Relaxed structures: Pnma ThSe2(100) on F-43m AlAs(110)

4 cells of ThSe2(100) on 7 of AlAs(110), with [01-1] along [1-11]; the film is strained by +3.3% and −4.5% in the plane and +0.9% along its normal. The learned potential PET-MAD placed the film on the substrate, for up to three pairs of terminations. DFT then relaxed up to 6 Å on each side of the interface, with the rest of the substrate held and the rest of the film rigid, and the same atoms of each slab alone.

The interface (63 Al, 63 As, 96 Se and 48 Th atoms), relaxed in r2SCAN+rVV10:
270
Lattice="-8.0146 5.6672 0 -12.0219 -11.3344 0 0 0 53.76" pbc="T T F"
As -14.03 -7.254 6.577
As -10.022 -7.254 6.577
As -14.03 -1.587 6.577
As -10.022 -1.587 6.577
As -6.015 -1.587 6.577
As -2.008 -1.587 6.577
As -6.015 4.08 6.577
Al -16.033 -6.096 7.256
Al -12.025 -6.096 7.256
Al -8.018 -6.096 7.256
Al -12.025 -0.429 7.256
Al -8.018 -0.429 7.256
Al -4.011 -0.429 7.256
Al -8.018 5.238 7.256
Al -14.025 -8.486 8.699
Al -10.018 -8.486 8.699
Al -14.025 -2.819 8.699
Al -10.018 -2.819 8.699
Al -6.01 -2.819 8.699
Al -10.018 2.849 8.699
Al -6.01 2.849 8.699
As -12.023 -9.909 8.812
As -16.03 -4.242 8.812
As -12.023 -4.242 8.812
As -8.015 -4.242 8.812
As -12.023 1.425 8.812
As -8.015 1.426 8.812
As -4.008 1.426 8.812
As -14.025 -7.112 10.775
As -10.017 -7.112 10.775
Al -16.028 -5.682 10.815
Al -12.02 -5.682 10.815
Al -8.013 -5.682 10.815
As -14.025 -1.445 10.775
As -10.017 -1.445 10.775
As -6.01 -1.445 10.775
As -2.003 -1.445 10.775
Al -12.02 -0.015 10.815
Al -8.013 -0.015 10.815
Al -4.006 -0.015 10.815
As -6.01 4.222 10.775
Al -8.013 5.652 10.815
As -12.022 -9.918 12.798
Al -14.026 -8.501 12.798
Al -10.018 -8.501 12.798
As -16.029 -4.25 12.798
As -12.022 -4.25 12.798
As -8.015 -4.25 12.798
Al -14.026 -2.834 12.798
Al -10.018 -2.834 12.798
Al -6.011 -2.834 12.798
As -12.022 1.417 12.798
As -8.015 1.417 12.798
As -4.007 1.417 12.798
Al -10.018 2.834 12.798
Al -6.011 2.834 12.798
As -14.026 -7.084 14.801
As -10.018 -7.084 14.801
Al -16.029 -5.667 14.801
Al -12.022 -5.667 14.801
Al -8.015 -5.667 14.801
As -14.026 -1.417 14.801
As -10.018 -1.417 14.801
As -6.011 -1.417 14.801
As -2.004 -1.417 14.801
Al -12.022 0 14.801
Al -8.015 0 14.801
Al -4.007 0 14.801
Al 0 0 14.801
As -6.011 4.25 14.801
As -12.022 -9.918 16.805
Al -14.026 -8.501 16.805
Al -10.018 -8.501 16.805
As -16.029 -4.25 16.805
As -12.022 -4.25 16.805
As -8.015 -4.25 16.805
Al -14.026 -2.834 16.805
Al -10.018 -2.834 16.805
Al -6.011 -2.834 16.805
As -12.022 1.417 16.805
As -8.015 1.417 16.805
As -4.007 1.417 16.805
Al -10.018 2.834 16.805
Al -6.011 2.834 16.805
Al -8.069 -5.704 18.734
Al -16.02 -5.728 18.752
Al -12.005 -5.678 18.789
As -14.022 -1.388 18.819
As -10.028 -1.369 18.807
As -6.001 -1.405 18.811
As -1.994 -1.423 18.831
Al -12.019 0.037 18.802
Al -8.004 -0.016 18.756
As -5.988 4.189 18.839
Al -7.989 5.628 18.811
As -14.007 -7.129 18.852
As -10.047 -7.144 18.851
Al -3.989 0.019 18.858
As -8.147 -4.17 20.58
As -16.042 -4.218 20.665
As -11.893 -4.15 20.714
Al -14.005 -2.952 20.725
As -8 1.398 20.722
As -12.068 1.556 20.732
Al -6.136 -2.824 20.824
As -12.019 -10.02 20.873
Al -13.963 -8.56 20.895
Al -10.063 -8.54 20.907
Al -10.017 -2.596 20.936
Al -5.968 2.748 20.867
Al -9.958 2.841 20.865
As -3.953 1.328 20.983
Al -15.847 -5.818 22.424
Al -8.283 -5.688 22.452
As -14.187 -1.25 22.497
Al -11.798 -5.678 22.579
Al -12.079 0.093 22.63
As -13.756 -7.009 22.745
Al -4.041 -0.469 22.733
Al -7.927 -0.051 22.657
As -17.891 -7.075 22.771
Al -7.976 5.453 22.799
As -10.002 -7.319 23.025
As -6.157 -1.698 22.973
As -1.911 -1.733 23.062
As -10.12 -1.216 23.094
Se -8.668 -3.961 23.954
Se -6.692 1.535 24.179
Se -12.279 -4.065 24.383
Se -15.929 -5.058 24.693
Se -14.776 -1.69 24.834
Se -12.714 0.957 24.857
Se -15.208 -8.35 25.086
Se -11.551 -10.548 25.225
Se -4 -0.471 25.287
Th -5.789 3.86 25.81
Th -9.245 -8.643 25.991
Th -13.431 -6.116 25.972
Th -11.982 -1.76 26.049
Th -10.922 2.684 26.231
Th -7.6 -4.674 26.283
Th -6.808 -0.354 26.282
Se -10.32 -6.118 26.61
Se -9.167 -2.076 26.723
Th -2.087 1.107 26.736
Se -8.235 2.187 26.878
Se -5.553 -2.707 27.717
Se -15.683 -5.543 27.827
Se -14.548 -1.288 27.854
Se -4.759 1.601 27.93
Se -12.317 -3.913 28.195
Se -11.194 0.337 28.229
Se -12.975 -8.087 28.291
Se -2.137 -1.163 28.46
Se -6.583 4.279 28.847
Se -9.614 -8.733 28.924
Se -8.566 -4.43 29.085
Se -7.559 -0.208 29.117
Th -10.83 -6.196 29.773
Th -9.802 -1.934 29.9
Th -15.813 -7.639 29.985
Th -5.795 -4.805 29.985
Th -14.811 -3.389 29.985
Th -4.793 -0.555 29.985
Th -8.726 2.318 29.953
Th -11.765 -10.439 30.128
Se -13.57 -5.865 30.8
Se -3.551 -3.032 30.8
Se -12.568 -1.615 30.8
Se -2.55 1.219 30.8
Se -8.198 -6.696 31.642
Se -17.215 -5.279 31.642
Se -7.196 -2.446 31.642
Se -6.195 1.805 31.642
Se -11.633 -8.314 32.105
Se -10.631 -4.064 32.105
Se -9.629 0.186 32.105
Se -8.627 4.437 32.105
Se -15.282 -7.726 32.945
Se -5.264 -4.892 32.945
Se -14.28 -3.476 32.945
Se -4.262 -0.642 32.945
Th -13.039 -5.953 33.765
Th -8.03 -4.536 33.819
Th -17.046 -3.119 33.819
Th -12.037 -1.702 33.765
Th -7.028 -0.286 33.819
Th -2.019 1.131 33.765
Th -11.035 2.548 33.765
Th -6.026 3.965 33.819
Se -11.272 -10.557 34.64
Se -10.27 -6.307 34.64
Se -9.268 -2.056 34.64
Se -8.267 2.194 34.64
Se -15.64 -5.479 35.479
Se -5.622 -2.645 35.479
Se -14.638 -1.229 35.479
Se -4.62 1.605 35.479
Se -13.21 -8.115 35.94
Se -12.208 -3.865 35.94
Se -2.19 -1.031 35.94
Se -11.206 0.385 35.94
Se -9.562 -8.701 36.784
Se -8.561 -4.45 36.784
Se -7.559 -0.2 36.784
Se -6.557 4.051 36.784
Th -11.807 -10.476 37.601
Th -10.805 -6.226 37.601
Th -9.803 -1.975 37.601
Th -8.801 2.275 37.601
Th -15.813 -7.639 37.661
Th -5.795 -4.805 37.661
Th -14.811 -3.389 37.661
Th -4.793 -0.555 37.661
Se -13.57 -5.865 38.476
Se -3.551 -3.032 38.476
Se -12.568 -1.615 38.476
Se -2.55 1.219 38.476
Se -8.198 -6.696 39.318
Se -17.215 -5.279 39.318
Se -7.196 -2.446 39.318
Se -6.195 1.805 39.318
Se -11.633 -8.314 39.781
Se -10.631 -4.064 39.781
Se -9.629 0.186 39.781
Se -8.627 4.437 39.781
Se -15.282 -7.726 40.621
Se -5.264 -4.892 40.621
Se -14.28 -3.476 40.621
Se -4.262 -0.642 40.621
Th -13.039 -5.953 41.441
Th -12.037 -1.702 41.441
Th -2.019 1.131 41.441
Th -11.035 2.548 41.441
Th -8.03 -4.536 41.495
Th -17.046 -3.119 41.495
Th -7.028 -0.286 41.495
Th -6.026 3.965 41.495
Se -11.264 -10.576 42.44
Se -10.262 -6.325 42.44
Se -9.26 -2.075 42.44
Se -8.258 2.175 42.44
Se -15.704 -5.414 43.004
Se -5.685 -2.581 43.004
Se -14.702 -1.164 43.004
Se -4.684 1.67 43.004
Se -13.2 -8.1 43.609
Se -12.199 -3.85 43.609
Se -2.18 -1.016 43.609
Se -11.197 0.401 43.609
Se -9.497 -8.695 44.847
Se -8.495 -4.444 44.847
Se -7.493 -0.194 44.847
Se -6.491 4.056 44.847
Th -15.688 -7.586 45.067
Th -5.669 -4.752 45.067
Th -14.686 -3.335 45.067
Th -4.667 -0.502 45.067
Th -12.21 -10.475 45.441
Th -11.208 -6.224 45.441
Th -10.207 -1.974 45.441
Th -9.205 2.277 45.441
Se -14.301 -5.648 46.613
Se -4.283 -2.815 46.613
Se -13.299 -1.398 46.613
Se -3.281 1.436 46.613
Se -11.953 -8.337 47.209
Se -10.951 -4.087 47.209
Se -9.95 0.164 47.209
Se -8.948 4.414 47.209

The strained slab of Pnma ThSe2(100) alone (96 Se and 48 Th atoms), relaxed in r2SCAN+rVV10:
144
Lattice="-8.0146 5.6672 0 -12.0219 -11.3344 0 0 0 38.4" pbc="T T F"
Se -8.054 -6.622 7.707
Se -17.07 -5.206 7.707
Se -7.051 -2.372 7.708
Se -6.049 1.878 7.708
Se -14.665 -7.884 8.404
Se -13.664 -3.634 8.405
Se -3.645 -0.801 8.404
Se -12.662 0.616 8.405
Th -7.67 -4.493 9.466
Th -16.686 -3.077 9.466
Th -6.668 -0.243 9.466
Th -5.666 4.007 9.466
Th -13.146 -5.981 9.871
Th -12.145 -1.731 9.871
Th -2.127 1.103 9.871
Th -11.143 2.52 9.871
Se -11.343 -10.53 10.165
Se -10.341 -6.279 10.165
Se -9.339 -2.029 10.164
Se -8.337 2.221 10.164
Se -15.652 -5.47 11.297
Se -5.634 -2.636 11.297
Se -14.65 -1.219 11.297
Se -4.632 1.614 11.297
Se -13.194 -8.146 11.915
Se -12.192 -3.896 11.915
Se -2.174 -1.062 11.915
Se -11.19 0.354 11.915
Se -9.55 -8.651 12.473
Se -8.548 -4.4 12.473
Se -7.547 -0.15 12.473
Se -6.545 4.1 12.473
Th -11.756 -10.428 13.385
Th -10.755 -6.178 13.385
Th -9.753 -1.927 13.385
Th -8.751 2.323 13.385
Th -15.818 -7.615 13.484
Th -5.799 -4.782 13.484
Th -14.816 -3.365 13.484
Th -4.798 -0.531 13.484
Se -13.574 -5.842 14.299
Se -3.556 -3.008 14.299
Se -12.572 -1.591 14.299
Se -2.554 1.242 14.299
Se -8.203 -6.673 15.141
Se -17.219 -5.256 15.141
Se -7.201 -2.422 15.141
Se -6.199 1.828 15.141
Se -11.637 -8.291 15.604
Se -10.636 -4.04 15.604
Se -9.634 0.21 15.604
Se -8.632 4.46 15.604
Se -15.286 -7.702 16.444
Se -5.268 -4.869 16.444
Se -14.284 -3.452 16.444
Se -4.266 -0.618 16.444
Th -13.043 -5.929 17.264
Th -8.034 -4.513 17.318
Th -17.051 -3.096 17.318
Th -12.042 -1.679 17.264
Th -7.033 -0.262 17.318
Th -2.023 1.155 17.264
Th -11.04 2.572 17.264
Th -6.031 3.988 17.318
Se -11.277 -10.533 18.139
Se -10.275 -6.283 18.139
Se -9.273 -2.033 18.139
Se -8.271 2.218 18.139
Se -15.644 -5.455 18.978
Se -5.626 -2.622 18.978
Se -14.643 -1.205 18.978
Se -4.624 1.629 18.978
Se -13.214 -8.092 19.439
Se -12.212 -3.841 19.439
Se -2.194 -1.008 19.439
Se -11.211 0.409 19.439
Se -9.567 -8.677 20.283
Se -8.565 -4.427 20.283
Se -7.563 -0.176 20.283
Se -6.561 4.074 20.283
Th -11.811 -10.452 21.1
Th -10.809 -6.202 21.1
Th -9.808 -1.952 21.1
Th -8.806 2.299 21.1
Th -15.818 -7.615 21.16
Th -5.799 -4.782 21.16
Th -14.816 -3.365 21.16
Th -4.798 -0.531 21.16
Se -13.574 -5.842 21.975
Se -3.556 -3.008 21.975
Se -12.572 -1.591 21.975
Se -2.554 1.242 21.975
Se -8.203 -6.673 22.817
Se -17.219 -5.256 22.817
Se -7.201 -2.422 22.817
Se -6.199 1.828 22.817
Se -11.637 -8.291 23.28
Se -10.636 -4.04 23.28
Se -9.634 0.21 23.28
Se -8.632 4.46 23.28
Se -15.286 -7.702 24.12
Se -5.268 -4.869 24.12
Se -14.284 -3.452 24.12
Se -4.266 -0.618 24.12
Th -13.043 -5.929 24.94
Th -12.042 -1.679 24.94
Th -2.023 1.155 24.94
Th -11.04 2.572 24.94
Th -8.034 -4.513 24.994
Th -17.051 -3.096 24.994
Th -7.033 -0.262 24.994
Th -6.031 3.988 24.994
Se -11.268 -10.552 25.939
Se -10.266 -6.302 25.939
Se -9.264 -2.051 25.939
Se -8.263 2.199 25.939
Se -15.708 -5.391 26.503
Se -5.69 -2.557 26.503
Se -14.706 -1.14 26.503
Se -4.688 1.693 26.503
Se -13.205 -8.077 27.108
Se -12.203 -3.826 27.108
Se -2.185 -0.993 27.108
Se -11.201 0.424 27.108
Se -9.501 -8.671 28.346
Se -8.5 -4.421 28.346
Se -7.498 -0.17 28.346
Se -6.496 4.08 28.346
Th -15.692 -7.562 28.566
Th -5.674 -4.729 28.566
Th -14.69 -3.312 28.566
Th -4.672 -0.478 28.566
Th -12.215 -10.451 28.939
Th -11.213 -6.2 28.939
Th -10.211 -1.95 28.939
Th -9.209 2.3 28.939
Se -14.306 -5.625 30.112
Se -4.287 -2.791 30.112
Se -13.304 -1.374 30.112
Se -3.286 1.459 30.112
Se -11.958 -8.314 30.708
Se -10.956 -4.063 30.708
Se -9.954 0.187 30.708
Se -8.952 4.438 30.708
